Relaxed surfaces of CuGa5O8 (F-43m)

Miller indices refer to the conventional cell with roughly a = 8.3 Å. A slab's termination, or an adsorbate's site, needn't be the most stable one. Unless it was free, the lattice is the bulk crystal's, which may come from another functional.

A (100) slab (6 Cu, 30 Ga and 48 O atoms), relaxed in r2SCAN+U:
84
Lattice="8.3243 0 0 0 8.3243 0 0 0 26.6265" pbc="T T F"
Cu 0 0 7.587
O 7.076 1.248 8.004
O 1.248 7.077 8.004
O 3.206 0.913 8.115
O 0.913 3.207 8.116
O 7.412 5.118 8.116
O 5.118 7.411 8.115
Ga 5.129 1.075 8.241
O 5.309 3.015 8.187
Ga 7.249 3.195 8.24
Ga 1.075 5.129 8.24
O 3.015 5.31 8.187
Ga 3.195 7.25 8.241
Ga 2.08 2.08 9.076
Ga 6.244 6.244 9.076
O 5.346 1.159 10.128
O 7.163 2.977 10.128
Ga 5.209 3.114 10.126
Ga 3.115 5.21 10.126
O 1.161 5.348 10.128
O 2.979 7.165 10.128
O 0.951 0.951 10.229
Ga 7.252 1.071 10.193
O 3.184 3.184 10.249
O 5.14 5.14 10.249
Ga 1.073 7.253 10.193
O 7.373 7.373 10.229
Cu 4.162 0 11.261
Cu 0 4.162 11.252
O 7.355 0.966 12.223
O 5.127 3.194 12.203
O 3.197 5.13 12.203
O 0.969 7.358 12.223
Ga 1.071 1.068 12.311
Ga 3.093 3.09 12.292
Ga 5.231 5.234 12.292
Ga 7.253 7.256 12.311
O 3.003 1.152 12.388
O 1.154 3.001 12.376
O 7.17 5.324 12.376
O 5.322 7.172 12.388
Ga 6.225 2.081 13.313
Ga 2.099 6.243 13.313
O 3.003 3.01 14.239
O 5.322 5.315 14.239
Ga 3.093 1.072 14.334
O 1.154 1.162 14.251
Ga 1.071 3.094 14.315
Ga 7.253 5.23 14.315
O 7.17 7.163 14.251
Ga 5.231 7.252 14.334
O 5.127 0.968 14.423
O 7.355 3.196 14.404
O 0.969 5.128 14.404
O 3.197 7.356 14.423
Cu 0 0 15.374
Cu 4.162 4.162 15.365
O 3.184 0.978 16.377
Ga 7.252 3.091 16.434
O 0.951 3.211 16.398
O 7.373 5.113 16.398
Ga 1.073 5.233 16.434
O 5.14 7.346 16.377
Ga 5.209 1.048 16.501
O 7.163 1.186 16.499
O 5.346 3.003 16.498
O 2.979 5.321 16.498
O 1.161 7.139 16.499
Ga 3.115 7.276 16.501
Ga 2.08 2.082 17.55
Ga 6.244 6.242 17.55
Ga 7.249 0.967 18.386
O 5.309 1.147 18.44
Ga 5.129 3.087 18.386
Ga 3.195 5.237 18.386
O 3.015 7.177 18.44
Ga 1.075 7.357 18.386
O 0.913 0.956 18.511
O 3.206 3.249 18.511
O 5.118 5.075 18.511
O 7.412 7.369 18.511
O 7.076 2.915 18.623
O 1.248 5.41 18.623
Cu 0 4.162 19.039

A (100) slab (3 Cu, 15 Ga and 24 O atoms), relaxed in r2SCAN+U with the first 14 atoms held:
42
Lattice="5.8862 0 0 0 5.8862 0 0 0 25.6541" pbc="T T F"
Cu 2.943 2.943 11.232
O 1.375 0 12.205
O 4.511 0 12.205
Ga 0 1.515 12.303
Ga 0 4.371 12.303
O 1.313 2.943 12.385
O 4.573 2.943 12.385
Ga 2.943 0 13.313
O 0 1.63 14.242
O 0 4.256 14.242
Ga 1.428 2.943 14.323
Ga 4.458 2.943 14.323
O 2.943 1.568 14.422
O 2.943 4.318 14.422
Cu 0 0 7.521
O 1.733 0 8.013
O 4.153 0 8.013
O 1.612 2.943 8.067
O 4.274 2.943 8.067
Ga 2.943 1.526 8.196
Ga 2.943 4.36 8.196
Ga 0 2.943 9.076
O 2.943 1.28 10.073
O 2.943 4.606 10.073
Ga 1.508 0 10.202
Ga 4.378 0 10.202
O 0 1.348 10.206
O 0 4.538 10.206
Cu 0 0 15.433
O 1.564 2.943 16.35
O 4.322 2.943 16.35
O 1.661 0 16.433
O 4.225 0 16.433
Ga 2.943 1.464 16.52
Ga 2.943 4.423 16.52
Ga 0 2.943 17.566
Ga 1.467 0 18.358
Ga 4.42 0 18.358
O 2.943 1.283 18.439
O 2.943 4.603 18.439
O 0 1.306 18.466
O 0 4.58 18.466

A (311) slab (5 Cu, 25 Ga and 40 O atoms), relaxed in r2SCAN+U with the first 28 atoms held:
70
Lattice="5.8862 0 0 -2.9431 9.7612 0 0 0 27.2911" pbc="T T F"
O 1.568 2.247 11.354
O 4.318 2.247 11.354
O 0 7.29 11.382
O 2.943 7.157 11.519
Cu 0 5.324 11.73
Ga -1.428 8.443 12.016
Ga 1.428 8.443 12.016
Ga 2.943 3.576 12.09
Ga 0 1.775 12.357
O 0 9.666 12.502
O 2.943 9.645 12.691
O 1.63 4.833 12.772
O 4.256 4.833 12.772
Ga 2.943 6.159 13.308
O 2.943 2.853 13.892
O -1.568 7.572 13.864
O 1.568 7.572 13.864
O 0 2.72 14.029
Cu 2.943 0.887 14.24
Ga 1.515 4.006 14.526
Ga 4.371 4.006 14.526
Ga 2.943 8.9 14.6
Ga 0 7.099 14.867
O 2.943 5.229 15.012
O 0 5.208 15.201
O 1.313 0.396 15.282
O 4.573 0.396 15.282
Ga 0 1.722 15.818
Ga 0 2.994 7.031
O 1.327 4.131 7.706
O 4.56 4.131 7.706
Ga 0 5.344 8.478
O 0 1.975 8.648
O -1.326 6.69 8.919
O 1.326 6.69 8.919
O 2.943 1.949 9.129
Cu 0 0.184 9.375
Ga 1.497 3.129 9.41
Ga 4.389 3.129 9.41
Ga 0 7.904 9.613
Ga 2.943 6.247 9.787
O 0 4.23 10.049
O 2.943 4.393 10.2
O -1.303 9.246 10.194
O 1.303 9.246 10.194
Ga 2.943 0.874 10.72
O 1.354 3.143 16.373
O 4.533 3.143 16.373
O 2.943 8.171 16.389
O 0 7.999 16.491
Cu 2.943 6.23 16.827
Ga 0 4.5 16.997
Ga -1.448 9.324 17.095
Ga 1.448 9.324 17.095
Ga 2.943 2.627 17.447
O 2.943 0.788 17.542
O 0 0.771 17.557
O -1.288 5.579 17.831
O 1.288 5.579 17.831
Ga 0 7.059 18.512
O -1.424 8.299 18.759
O 1.424 8.299 18.759
Cu 0 2.034 18.869
O 2.943 3.583 19.035
Ga 2.943 7.388 19.08
Ga -1.449 4.806 19.612
Ga 1.449 4.806 19.612
O 0 3.577 19.795
O 0 6.044 20.106
O 2.943 5.902 20.172

A (111) slab (3 Cu, 15 Ga and 24 O atoms), relaxed in r2SCAN+U with the first 14 atoms held:
42
Lattice="5.8862 0 0 -2.9431 5.0976 0 0 0 27.9042" pbc="T T F"
Ga 2.943 1.699 11.876
Cu 0 3.398 12.424
O 0 0 13.142
O 2.943 0.183 13.089
O 1.63 2.457 13.089
O 4.256 2.457 13.089
Ga 1.515 0.875 14.208
Ga 4.371 0.875 14.208
Ga 2.943 3.348 14.208
O 2.943 1.699 15.233
O 0 1.588 15.388
O -1.568 4.304 15.388
O 1.568 4.304 15.388
Ga 0 3.398 16.028
Ga 0 3.398 6.983
Cu 0 0 7.855
O 0 1.886 8.211
O -1.309 4.154 8.211
O 1.309 4.154 8.211
O 2.943 1.699 8.55
Ga -1.464 2.553 9.373
Ga 1.464 2.553 9.373
Ga 0 5.089 9.373
O 0 3.398 10.389
O 1.541 0.89 10.633
O 4.345 0.89 10.633
O 2.943 3.318 10.633
Ga 0 0 11.256
Ga 0 0 16.703
Cu 2.943 1.699 17.29
O 1.327 0.766 17.851
O 4.559 0.766 17.851
O 0 3.398 17.886
O 2.943 3.565 17.851
Ga 0 1.672 19.112
Ga -1.495 4.262 19.112
Ga 1.495 4.262 19.112
O 0 0 20.03
O -1.405 2.587 20.047
O 1.405 2.587 20.047
O 0 5.021 20.047
Ga 2.943 1.699 20.084

A (211) slab (7 Cu, 35 Ga and 56 O atoms), relaxed in r2SCAN+U with the first 42 atoms held:
98
Lattice="5.8862 0 0 0 14.4182 0 0 0 27.6834" pbc="T T F"
O 1.313 8.947 11.359
O 4.573 8.947 11.359
O 2.943 13.753 11.934
Ga 0 1.202 12.117
Cu 0 4.806 12.117
O 0 6.803 12.117
Ga 0 10.16 12.117
O 0 13.699 12.117
Ga 2.943 3.022 12.168
O 2.943 6.648 12.229
Ga 1.428 7.828 12.942
Ga 4.458 7.828 12.942
O 1.375 11.454 12.911
O 4.511 11.454 12.911
O 1.63 4.141 13.059
O 4.256 4.141 13.059
O 0 8.947 13.634
Cu 2.943 0 13.817
O 2.943 1.996 13.817
Ga 2.943 5.354 13.817
O 2.943 8.893 13.817
Ga 2.943 10.814 13.817
O 0 1.842 13.928
Ga 0 12.634 13.867
Ga 1.515 3.022 14.641
Ga 4.371 3.022 14.641
O 1.568 6.648 14.611
O 4.318 6.648 14.611
O 1.313 13.753 14.758
O 4.573 13.753 14.758
O 2.943 4.141 15.333
Ga 0 0.548 15.516
O 0 4.087 15.516
Ga 0 6.008 15.516
Cu 0 9.612 15.516
O 0 11.609 15.516
Ga 2.943 7.828 15.566
O 2.943 11.454 15.627
O 1.375 1.842 16.31
O 4.511 1.842 16.31
Ga 1.428 12.634 16.34
Ga 4.458 12.634 16.34
Ga 0 3.355 7.107
O 1.328 4.349 7.963
O 4.558 4.349 7.963
O 0 2.059 8.5
Ga 2.943 12.677 8.682
Cu 0 0.182 8.943
Ga 0 5.414 8.934
O 2.943 1.939 9.01
Ga 1.499 3.056 9.469
Ga 4.387 3.056 9.469
O 1.326 6.665 9.598
O 4.56 6.665 9.598
O 1.622 13.772 9.6
O 4.264 13.772 9.6
O 0 4.031 10.278
O 2.943 11.622 10.309
Ga 2.943 0.602 10.405
Ga 2.943 6.066 10.379
O 2.943 4.166 10.452
Ga 0 7.735 10.501
Cu 2.943 9.733 10.645
O 0 11.489 10.699
Ga 1.466 12.595 11.204
Ga 4.42 12.595 11.204
O 1.549 1.844 11.253
O 4.337 1.844 11.253
O 1.611 8.918 16.423
O 4.275 8.918 16.423
O 2.943 13.751 17.002
O 0 13.767 17.053
Ga 0 3.052 17.152
O 2.943 6.733 17.161
Ga 2.943 1.127 17.298
Cu 2.943 4.77 17.301
O 0 6.531 17.291
Ga 2.943 10.203 17.338
O 1.513 11.387 17.853
O 4.373 11.387 17.853
Ga 1.509 7.772 18.131
Ga 4.377 7.772 18.131
Ga 0 10.469 18.109
O 1.299 3.951 18.165
O 4.588 3.951 18.165
Cu 0 0.326 18.589
O 0 8.797 18.749
O 2.943 8.89 18.733
O 2.943 1.801 19.028
Ga 0 5.31 19.052
O 1.435 6.451 19.573
O 4.452 6.451 19.573
O 0 1.65 19.805
Ga 1.445 2.898 19.8
Ga 4.441 2.898 19.8
Ga 2.943 5.556 19.9
O 0 4.045 20.471
O 2.943 3.86 20.577
